Relaxed structures from a DFT study of the reaction SiHCl(g) → SiHCl* (addition to dangling bonds; the Si atom bridges the two sites) at the two atoms of one dimer (bare Si and bare Si) on otherwise H-covered Si(001)-2×1

They can include metastable forms and reference structures, such as a clean host or a free molecule. Learned potentials proposed many of the starting structures, and made any amorphous part.

A slab (ClH47Si113), relaxed in r2SCAN+rVV10 with the first 64 atoms held:
161
Lattice="15.3748 0 0 0 15.3748 0 0 0 27.5" pbc="T T F"
H 1.922 0.789 6
H 5.766 0.789 6
H 9.609 0.789 6
H 13.453 0.789 6
H 1.922 3.055 6
H 5.766 3.055 6
H 9.609 3.055 6
H 13.453 3.055 6
H 1.922 4.633 6
H 5.766 4.633 6
H 9.609 4.633 6
H 13.453 4.633 6
H 1.922 6.899 6
H 5.766 6.899 6
H 9.609 6.899 6
H 13.453 6.899 6
H 1.922 8.476 6
H 5.766 8.476 6
H 9.609 8.476 6
H 13.453 8.476 6
H 1.922 10.742 6
H 5.766 10.742 6
H 9.609 10.742 6
H 13.453 10.742 6
H 1.922 12.32 6
H 5.766 12.32 6
H 9.609 12.32 6
H 13.453 12.32 6
H 1.922 14.586 6
H 5.766 14.586 6
H 9.609 14.586 6
H 13.453 14.586 6
Si 1.922 1.922 6.968
Si 5.766 1.922 6.968
Si 9.609 1.922 6.968
Si 13.453 1.922 6.968
Si 1.922 5.766 6.968
Si 5.766 5.766 6.968
Si 9.609 5.766 6.968
Si 13.453 5.766 6.968
Si 1.922 9.609 6.968
Si 5.766 9.609 6.968
Si 9.609 9.609 6.968
Si 13.453 9.609 6.968
Si 1.922 13.453 6.968
Si 5.766 13.453 6.968
Si 9.609 13.453 6.968
Si 13.453 13.453 6.968
Si 0 1.922 8.327
Si 3.844 1.922 8.327
Si 7.687 1.922 8.327
Si 11.531 1.922 8.327
Si 0 5.766 8.327
Si 3.844 5.766 8.327
Si 7.687 5.766 8.327
Si 11.531 5.766 8.327
Si 0 9.609 8.327
Si 3.844 9.609 8.327
Si 7.687 9.609 8.327
Si 11.531 9.609 8.327
Si 0 13.453 8.327
Si 3.844 13.453 8.327
Si 7.687 13.453 8.327
Si 11.531 13.453 8.327
Si 7.657 0 9.683
Si 11.572 -0.001 9.679
Si 15.347 0 9.681
Si 3.859 3.84 9.677
Si 7.65 3.846 9.687
Si 15.327 3.845 9.685
Si 11.539 3.854 9.701
Si 3.873 7.686 9.685
Si 7.655 7.686 9.684
Si 11.564 7.68 9.689
Si 15.34 7.687 9.682
Si 3.887 11.528 9.688
Si 7.662 11.531 9.684
Si 11.581 11.537 9.672
Si 15.352 11.532 9.682
Si 3.879 15.373 9.684
Si 9.618 0.01 10.947
Si 9.629 11.56 10.935
Si 1.909 3.839 10.957
Si 9.58 3.89 11.003
Si 1.92 7.685 10.959
Si 9.603 7.702 10.967
Si 1.932 11.527 10.959
Si 1.925 15.371 10.958
Si 13.46 0.002 11.12
Si 5.749 3.818 11.106
Si 13.437 3.851 11.131
Si 5.766 7.675 11.124
Si 13.457 7.686 11.127
Si 5.779 11.514 11.137
Si 13.464 11.536 11.117
Si 5.769 15.36 11.126
Si 9.68 9.644 12.236
Si 1.921 1.918 12.274
Si 9.621 1.929 12.26
Si 1.902 5.76 12.272
Si 1.934 9.605 12.277
Si 1.931 13.449 12.274
Si 9.626 13.467 12.268
Si 9.609 5.83 12.36
Si 5.761 1.908 12.524
Si 13.456 1.922 12.519
Si 5.724 5.733 12.497
Si 13.424 5.769 12.539
Si 5.779 9.581 12.544
Si 13.46 9.618 12.511
Si 5.777 13.439 12.535
Si 13.463 13.457 12.518
Si 7.806 1.887 13.738
Si 7.872 9.627 13.705
Si 0.108 1.917 13.766
Si 3.733 1.916 13.769
Si 11.43 1.932 13.758
Si 7.705 5.71 13.827
Si 0.087 5.759 13.764
Si 3.71 5.756 13.769
Si 11.421 5.861 13.838
Si 0.109 9.611 13.754
Si 3.74 9.595 13.786
Si 11.454 9.552 13.768
Si 0.116 13.449 13.764
Si 3.742 13.446 13.77
Si 7.817 13.438 13.765
Si 11.438 13.457 13.76
Si 10.829 0.005 14.98
Si 0.707 3.84 14.986
Si 3.116 3.834 14.991
Si 8.443 3.773 14.98
Si 10.848 3.867 14.973
Si 0.682 7.685 14.977
Si 3.084 7.675 14.993
Si 8.889 7.892 14.97
Si 0.719 11.525 14.984
Si 3.128 11.526 14.992
Si 8.465 11.519 14.977
Si 10.873 11.511 14.959
Si 0.719 15.37 14.985
Si 3.127 15.368 14.988
Si 8.421 15.36 14.983
Si 11.201 7.737 15.312
H 5.768 7.733 15.384
Si 7.014 7.054 15.807
H 7.878 0.001 16.374
H 11.363 0.009 16.374
H 7.923 3.707 16.373
H 0.171 3.836 16.38
H 3.653 3.843 16.383
H 11.342 3.823 16.382
H 0.148 7.691 16.371
H 3.58 7.66 16.401
H 0.182 11.524 16.377
H 3.66 11.531 16.387
H 7.909 11.484 16.363
H 11.394 11.526 16.359
H 0.184 15.368 16.379
H 3.663 15.373 16.382
Cl 6.546 5.909 17.437

A slab (ClH47Si113), relaxed in r2SCAN+rVV10 with the first 64 atoms held:
161
Lattice="15.3748 0 0 0 15.3748 0 0 0 27.5" pbc="T T F"
H 1.922 0.789 6
H 5.766 0.789 6
H 9.609 0.789 6
H 13.453 0.789 6
H 1.922 3.055 6
H 5.766 3.055 6
H 9.609 3.055 6
H 13.453 3.055 6
H 1.922 4.633 6
H 5.766 4.633 6
H 9.609 4.633 6
H 13.453 4.633 6
H 1.922 6.899 6
H 5.766 6.899 6
H 9.609 6.899 6
H 13.453 6.899 6
H 1.922 8.476 6
H 5.766 8.476 6
H 9.609 8.476 6
H 13.453 8.476 6
H 1.922 10.742 6
H 5.766 10.742 6
H 9.609 10.742 6
H 13.453 10.742 6
H 1.922 12.32 6
H 5.766 12.32 6
H 9.609 12.32 6
H 13.453 12.32 6
H 1.922 14.586 6
H 5.766 14.586 6
H 9.609 14.586 6
H 13.453 14.586 6
Si 1.922 1.922 6.968
Si 5.766 1.922 6.968
Si 9.609 1.922 6.968
Si 13.453 1.922 6.968
Si 1.922 5.766 6.968
Si 5.766 5.766 6.968
Si 9.609 5.766 6.968
Si 13.453 5.766 6.968
Si 1.922 9.609 6.968
Si 5.766 9.609 6.968
Si 9.609 9.609 6.968
Si 13.453 9.609 6.968
Si 1.922 13.453 6.968
Si 5.766 13.453 6.968
Si 9.609 13.453 6.968
Si 13.453 13.453 6.968
Si 0 1.922 8.327
Si 3.844 1.922 8.327
Si 7.687 1.922 8.327
Si 11.531 1.922 8.327
Si 0 5.766 8.327
Si 3.844 5.766 8.327
Si 7.687 5.766 8.327
Si 11.531 5.766 8.327
Si 0 9.609 8.327
Si 3.844 9.609 8.327
Si 7.687 9.609 8.327
Si 11.531 9.609 8.327
Si 0 13.453 8.327
Si 3.844 13.453 8.327
Si 7.687 13.453 8.327
Si 11.531 13.453 8.327
Si 3.876 0 9.684
Si 7.653 0 9.685
Si 11.563 -0.001 9.684
Si 15.343 0 9.684
Si 3.878 3.845 9.688
Si 7.648 3.844 9.683
Si 11.567 3.841 9.676
Si 15.347 3.844 9.685
Si 3.878 7.686 9.688
Si 7.653 7.687 9.69
Si 11.56 7.687 9.685
Si 15.345 7.687 9.686
Si 3.876 11.531 9.683
Si 7.649 11.531 9.681
Si 11.569 11.535 9.674
Si 15.344 11.531 9.684
Si 9.612 3.834 10.94
Si 9.615 11.541 10.936
Si 1.922 0.001 10.96
Si 1.925 3.848 10.964
Si 1.924 7.687 10.965
Si 9.609 7.685 10.969
Si 1.923 11.531 10.959
Si 9.609 15.373 10.959
Si 5.763 0.002 11.127
Si 13.453 3.837 11.12
Si 5.765 3.851 11.138
Si 5.764 7.685 11.138
Si 13.45 7.688 11.123
Si 5.762 11.528 11.128
Si 13.451 11.535 11.122
Si 13.453 15.372 11.124
Si 1.923 1.923 12.275
Si 9.61 1.922 12.267
Si 9.592 5.749 12.268
Si 1.93 5.767 12.286
Si 1.923 9.612 12.277
Si 9.599 9.625 12.26
Si 9.607 13.449 12.269
Si 1.921 13.453 12.275
Si 5.762 1.924 12.532
Si 13.456 1.918 12.525
Si 13.458 5.761 12.516
Si 5.753 9.609 12.538
Si 13.454 9.613 12.521
Si 5.76 13.452 12.527
Si 13.453 13.452 12.528
Si 5.757 5.77 12.559
Si 0.109 1.921 13.767
Si 3.731 1.927 13.775
Si 7.799 1.922 13.761
Si 11.423 1.914 13.759
Si 7.803 5.746 13.787
Si 11.428 5.725 13.756
Si 0.104 5.76 13.764
Si 3.727 5.773 13.806
Si 0.103 9.615 13.762
Si 3.726 9.604 13.786
Si 7.798 9.625 13.755
Si 11.426 9.637 13.768
Si 0.109 13.453 13.768
Si 3.731 13.452 13.772
Si 7.792 13.451 13.763
Si 11.418 13.451 13.764
Si 10.679 7.677 14.777
Si 0.716 0 14.987
Si 3.124 0.001 14.989
Si 8.403 -0.001 14.981
Si 0.71 3.841 14.99
Si 3.119 3.842 15.007
Si 8.408 3.826 15.011
Si 10.811 3.82 14.996
Si 0.687 7.688 14.977
Si 3.089 7.696 15.012
Si 8.359 7.697 14.989
Si 0.714 11.532 14.989
Si 3.123 11.532 14.995
Si 8.392 11.535 14.999
Si 10.797 11.544 15.002
Si 10.811 15.372 14.982
H 5.828 8.754 16.077
H 0.177 0 16.38
H 3.657 -0.001 16.383
H 7.867 -0.001 16.374
H 0.162 3.841 16.379
H 3.641 3.823 16.403
H 7.895 3.788 16.408
H 11.369 3.833 16.38
H 0.136 7.691 16.365
H 3.547 7.714 16.426
H 0.171 11.53 16.38
H 3.655 11.536 16.39
H 7.851 11.537 16.39
H 11.345 11.537 16.39
H 11.348 15.373 16.375
Si 6.903 8.006 16.85
Cl 5.964 6.126 17.1

A slab (ClH47Si113), relaxed in r2SCAN+rVV10 with the first 64 atoms held:
161
Lattice="15.3748 0 0 0 15.3748 0 0 0 27.5" pbc="T T F"
H 1.922 0.789 6
H 5.766 0.789 6
H 9.609 0.789 6
H 13.453 0.789 6
H 1.922 3.055 6
H 5.766 3.055 6
H 9.609 3.055 6
H 13.453 3.055 6
H 1.922 4.633 6
H 5.766 4.633 6
H 9.609 4.633 6
H 13.453 4.633 6
H 1.922 6.899 6
H 5.766 6.899 6
H 9.609 6.899 6
H 13.453 6.899 6
H 1.922 8.476 6
H 5.766 8.476 6
H 9.609 8.476 6
H 13.453 8.476 6
H 1.922 10.742 6
H 5.766 10.742 6
H 9.609 10.742 6
H 13.453 10.742 6
H 1.922 12.32 6
H 5.766 12.32 6
H 9.609 12.32 6
H 13.453 12.32 6
H 1.922 14.586 6
H 5.766 14.586 6
H 9.609 14.586 6
H 13.453 14.586 6
Si 1.922 1.922 6.968
Si 5.766 1.922 6.968
Si 9.609 1.922 6.968
Si 13.453 1.922 6.968
Si 1.922 5.766 6.968
Si 5.766 5.766 6.968
Si 9.609 5.766 6.968
Si 13.453 5.766 6.968
Si 1.922 9.609 6.968
Si 5.766 9.609 6.968
Si 9.609 9.609 6.968
Si 13.453 9.609 6.968
Si 1.922 13.453 6.968
Si 5.766 13.453 6.968
Si 9.609 13.453 6.968
Si 13.453 13.453 6.968
Si 0 1.922 8.327
Si 3.844 1.922 8.327
Si 7.687 1.922 8.327
Si 11.531 1.922 8.327
Si 0 5.766 8.327
Si 3.844 5.766 8.327
Si 7.687 5.766 8.327
Si 11.531 5.766 8.327
Si 0 9.609 8.327
Si 3.844 9.609 8.327
Si 7.687 9.609 8.327
Si 11.531 9.609 8.327
Si 0 13.453 8.327
Si 3.844 13.453 8.327
Si 7.687 13.453 8.327
Si 11.531 13.453 8.327
Si 3.876 0 9.684
Si 7.654 0 9.684
Si 11.565 -0.001 9.684
Si 15.343 0 9.684
Si 3.875 3.843 9.684
Si 7.652 3.844 9.684
Si 11.564 3.844 9.684
Si 15.342 3.844 9.685
Si 3.877 7.687 9.685
Si 7.656 7.687 9.686
Si 11.565 7.686 9.684
Si 15.343 7.687 9.685
Si 3.875 11.532 9.682
Si 7.653 11.531 9.683
Si 11.567 11.533 9.68
Si 15.342 11.531 9.685
Si 9.613 11.538 10.949
Si 1.922 0.001 10.959
Si 9.609 -0.001 10.956
Si 1.922 3.845 10.961
Si 9.609 3.842 10.957
Si 1.923 7.687 10.961
Si 9.613 7.685 10.961
Si 1.922 11.531 10.959
Si 5.765 0 11.126
Si 13.454 -0.001 11.125
Si 5.762 3.843 11.127
Si 13.451 3.843 11.127
Si 5.765 7.685 11.127
Si 13.453 7.687 11.126
Si 5.762 11.532 11.123
Si 13.452 11.531 11.126
Si 1.923 1.923 12.275
Si 9.611 1.92 12.27
Si 1.925 5.766 12.28
Si 9.606 5.764 12.279
Si 1.924 9.61 12.276
Si 9.621 9.615 12.262
Si 1.922 13.453 12.274
Si 9.609 13.453 12.273
Si 5.764 1.922 12.528
Si 13.454 1.92 12.527
Si 5.756 5.763 12.532
Si 13.453 5.766 12.528
Si 5.757 9.611 12.522
Si 13.455 9.609 12.528
Si 5.764 13.453 12.527
Si 13.453 13.453 12.528
Si 7.8 9.623 13.732
Si 0.11 1.922 13.768
Si 3.734 1.924 13.77
Si 7.799 1.92 13.761
Si 11.423 1.918 13.763
Si 7.788 5.746 13.766
Si 0.108 5.764 13.769
Si 3.732 5.767 13.783
Si 11.424 5.759 13.774
Si 0.11 9.61 13.767
Si 3.734 9.608 13.775
Si 11.426 9.612 13.772
Si 0.11 13.453 13.768
Si 3.734 13.453 13.769
Si 7.795 13.452 13.766
Si 11.421 13.453 13.766
Si 0.718 0 14.987
Si 3.126 0 14.988
Si 8.405 0 14.985
Si 10.813 -0.001 14.985
Si 0.717 3.843 14.99
Si 3.126 3.842 14.997
Si 8.409 3.831 14.994
Si 10.815 3.835 14.988
Si 0.71 7.688 14.986
Si 3.116 7.69 14.998
Si 8.385 7.695 14.951
Si 10.786 7.686 14.952
Si 0.718 11.531 14.988
Si 3.127 11.532 14.99
Si 8.404 11.528 14.981
Si 10.812 11.534 14.989
H 0.182 0 16.381
H 3.661 -0.001 16.382
H 7.868 0.001 16.378
H 11.349 0 16.379
H 0.176 3.841 16.382
H 3.657 3.837 16.391
H 7.885 3.804 16.388
H 11.353 3.834 16.381
H 0.171 7.69 16.378
H 3.627 7.699 16.398
H 0.181 11.53 16.381
H 3.662 11.533 16.384
H 7.862 11.513 16.373
H 11.343 11.535 16.384
H 6.075 8.948 16.71
Si 7.16 7.941 16.924
Cl 6.189 6.188 17.457

A slab (ClH47Si113), relaxed in r2SCAN+rVV10 with the first 64 atoms held:
161
Lattice="15.3748 0 0 0 15.3748 0 0 0 27.5" pbc="T T F"
H 1.922 0.789 6
H 5.766 0.789 6
H 9.609 0.789 6
H 13.453 0.789 6
H 1.922 3.055 6
H 5.766 3.055 6
H 9.609 3.055 6
H 13.453 3.055 6
H 1.922 4.633 6
H 5.766 4.633 6
H 9.609 4.633 6
H 13.453 4.633 6
H 1.922 6.899 6
H 5.766 6.899 6
H 9.609 6.899 6
H 13.453 6.899 6
H 1.922 8.476 6
H 5.766 8.476 6
H 9.609 8.476 6
H 13.453 8.476 6
H 1.922 10.742 6
H 5.766 10.742 6
H 9.609 10.742 6
H 13.453 10.742 6
H 1.922 12.32 6
H 5.766 12.32 6
H 9.609 12.32 6
H 13.453 12.32 6
H 1.922 14.586 6
H 5.766 14.586 6
H 9.609 14.586 6
H 13.453 14.586 6
Si 1.922 1.922 6.968
Si 5.766 1.922 6.968
Si 9.609 1.922 6.968
Si 13.453 1.922 6.968
Si 1.922 5.766 6.968
Si 5.766 5.766 6.968
Si 9.609 5.766 6.968
Si 13.453 5.766 6.968
Si 1.922 9.609 6.968
Si 5.766 9.609 6.968
Si 9.609 9.609 6.968
Si 13.453 9.609 6.968
Si 1.922 13.453 6.968
Si 5.766 13.453 6.968
Si 9.609 13.453 6.968
Si 13.453 13.453 6.968
Si 0 1.922 8.327
Si 3.844 1.922 8.327
Si 7.687 1.922 8.327
Si 11.531 1.922 8.327
Si 0 5.766 8.327
Si 3.844 5.766 8.327
Si 7.687 5.766 8.327
Si 11.531 5.766 8.327
Si 0 9.609 8.327
Si 3.844 9.609 8.327
Si 7.687 9.609 8.327
Si 11.531 9.609 8.327
Si 0 13.453 8.327
Si 3.844 13.453 8.327
Si 7.687 13.453 8.327
Si 11.531 13.453 8.327
Si 3.879 0.002 9.684
Si 7.657 0 9.683
Si 11.572 0.001 9.678
Si 15.347 0 9.681
Si 3.887 3.847 9.688
Si 7.661 3.844 9.684
Si 11.581 3.838 9.672
Si 15.352 3.843 9.681
Si 3.873 7.689 9.685
Si 7.655 7.689 9.684
Si 11.564 7.695 9.69
Si 15.34 7.688 9.682
Si 3.859 11.534 9.677
Si 7.651 11.529 9.687
Si 11.539 11.52 9.701
Si 15.328 11.53 9.684
Si 9.629 3.814 10.935
Si 9.618 15.365 10.947
Si 1.925 0.004 10.958
Si 1.932 3.848 10.959
Si 1.919 7.69 10.959
Si 9.603 7.673 10.968
Si 1.909 11.536 10.957
Si 9.579 11.483 11.004
Si 5.769 0.015 11.126
Si 13.465 3.838 11.116
Si 5.779 3.861 11.138
Si 5.767 7.699 11.124
Si 13.457 7.689 11.127
Si 13.438 11.524 11.13
Si 5.749 11.557 11.106
Si 13.461 15.372 11.12
Si 9.679 5.73 12.236
Si 1.931 1.926 12.274
Si 9.626 1.908 12.267
Si 1.934 5.77 12.278
Si 1.901 9.614 12.272
Si 9.621 13.446 12.259
Si 1.921 13.457 12.274
Si 9.609 9.544 12.363
Si 5.777 1.936 12.535
Si 13.464 1.918 12.518
Si 5.78 5.794 12.545
Si 13.46 5.756 12.51
Si 5.723 9.641 12.497
Si 13.425 9.607 12.538
Si 5.761 13.467 12.523
Si 13.456 13.453 12.52
Si 7.872 5.748 13.707
Si 7.806 13.49 13.736
Si 0.116 1.926 13.764
Si 3.742 1.929 13.77
Si 7.817 1.937 13.765
Si 11.438 1.917 13.759
Si 0.108 5.764 13.754
Si 3.74 5.78 13.787
Si 11.455 5.821 13.764
Si 11.423 9.514 13.839
Si 0.086 9.615 13.764
Si 3.71 9.618 13.767
Si 7.703 9.668 13.83
Si 11.43 13.442 13.758
Si 0.108 13.457 13.766
Si 3.733 13.459 13.769
Si 0.719 0.005 14.985
Si 3.128 0.007 14.988
Si 8.421 0.015 14.983
Si 0.719 3.85 14.984
Si 3.128 3.849 14.992
Si 8.466 3.855 14.978
Si 10.874 3.863 14.958
Si 8.891 7.482 14.971
Si 0.682 7.69 14.977
Si 3.084 7.7 14.992
Si 0.707 11.534 14.987
Si 3.117 11.54 14.99
Si 10.848 11.508 14.974
Si 8.443 11.606 14.979
Si 10.829 15.369 14.979
Si 11.205 7.634 15.308
H 5.772 7.661 15.417
Si 7.027 8.334 15.821
H 0.184 0.006 16.379
H 3.663 0.002 16.382
H 0.182 3.849 16.377
H 3.66 3.844 16.387
H 11.396 3.85 16.357
H 7.912 3.889 16.364
H 0.149 7.683 16.371
H 3.58 7.717 16.4
H 0.173 11.538 16.38
H 3.656 11.531 16.382
H 11.339 11.553 16.384
H 7.922 11.675 16.371
H 7.878 15.372 16.373
H 11.363 15.366 16.374
Cl 6.59 9.467 17.467
